Relaxed structures: Ti3GeN

Superlattices of Ti3GeN and Ti3SnN were built with (001) interfaces. Each has n planes of Ge and then n of Sn, and n was varied. Indices refer to the conventional cell of the ordered crystal (Cmcm). Each stands free: its atoms and lattice relaxed, so the two kinds of layer share one in-plane lattice. The two pure crystals are given unstrained, in the same structure.

Ti3GeN (Cmcm), relaxed in PBEsol:
{"group": "Cmcm", "cell": {"a": 3.144, "b": 10.354, "c": 8.041}, "sites": [["Ge", "4c", 0, 0.2524, 0.25], ["N", "4a", 0, 0, 0], ["Ti", "4c", 0, 0.0482, 0.75], ["Ti", "8f", 0, 0.3732, 0.5457]]}

Ti3GeN (Cmcm), relaxed in HSE06:
{"group": "Cmcm", "cell": {"a": 3.152, "b": 10.403, "c": 8.034}, "sites": [["Ge", "4c", 0, 0.2544, 0.25], ["N", "4a", 0, 0, 0], ["Ti", "4c", 0, 0.0489, 0.75], ["Ti", "8f", 0, 0.3731, 0.5483]]}

Ti6SnGeN2 (Amm2), 1 + 1 superlattice, relaxed in PBEsol:
{"group": "Amm2", "cell": {"a": 8.216, "b": 3.126, "c": 10.784}, "sites": [["Ge", "2a", 0, 0, 0.2552], ["N", "4c", 0.2461, 0, 0.0023], ["Sn", "2b", 0.5, 0, 0.7469], ["Ti", "2a", 0, 0, 0.954], ["Ti", "2b", 0.5, 0, 0.0314], ["Ti", "4c", 0.1995, 0, 0.6232], ["Ti", "4c", 0.2796, 0, 0.3808]]}

Ti6SnGeN2 (Amm2), 1 + 1 superlattice, relaxed in HSE06:
{"group": "Amm2", "cell": {"a": 8.211, "b": 3.141, "c": 10.812}, "sites": [["Ge", "2a", 0, 0, 0.2561], ["N", "4c", 0.246, 0, 0.0024], ["Sn", "2b", 0.5, 0, 0.7464], ["Ti", "2a", 0, 0, 0.952], ["Ti", "2b", 0.5, 0, 0.032], ["Ti", "4c", 0.1982, 0, 0.6228], ["Ti", "4c", 0.2807, 0, 0.3815]]}

Ti6SnGeN2 (C2/m), 2 + 2 superlattice, relaxed in PBEsol:
{"group": "C2/m", "cell": {"a": 10.795, "b": 3.121, "c": 16.438, "beta": 90.18}, "sites": [["Ge", "4i", 0.2453, 0.5, 0.3788], ["N", "2a", 0, 0, 0], ["N", "2c", 0, 0, 0.5], ["N", "4i", 0.002, 0, 0.744], ["Sn", "4i", 0.2467, 0.5, 0.8709], ["Ti", "4i", 0.0295, 0, 0.8716], ["Ti", "4i", 0.0481, 0, 0.3789], ["Ti", "4i", 0.1193, 0.5, 0.0168], ["Ti", "4i", 0.1195, 0.5, 0.2391], ["Ti", "4i", 0.1224, 0.5, 0.7204], ["Ti", "4i", 0.1239, 0.5, 0.5223]]}

Ti6SnGeN2 (C2/m), 2 + 2 superlattice, relaxed in HSE06:
{"group": "C2/m", "cell": {"a": 10.825, "b": 3.134, "c": 16.439, "beta": 90.28}, "sites": [["Ge", "4i", 0.2438, 0.5, 0.3788], ["N", "2a", 0, 0, 0], ["N", "2c", 0, 0, 0.5], ["N", "4i", 0.003, 0, 0.7437], ["Sn", "4i", 0.2468, 0.5, 0.8707], ["Ti", "4i", 0.0305, 0, 0.8717], ["Ti", "4i", 0.0491, 0, 0.3792], ["Ti", "4i", 0.1179, 0.5, 0.2384], ["Ti", "4i", 0.1189, 0.5, 0.0166], ["Ti", "4i", 0.1224, 0.5, 0.7196], ["Ti", "4i", 0.1241, 0.5, 0.5228]]}

Ti3SnN (Cmcm), relaxed in HSE06:
{"group": "Cmcm", "cell": {"a": 3.087, "b": 11.369, "c": 8.404}, "sites": [["N", "4a", 0, 0, 0], ["Sn", "4c", 0, 0.2558, 0.25], ["Ti", "4c", 0, 0.0296, 0.75], ["Ti", "8f", 0, 0.3852, 0.5347]]}
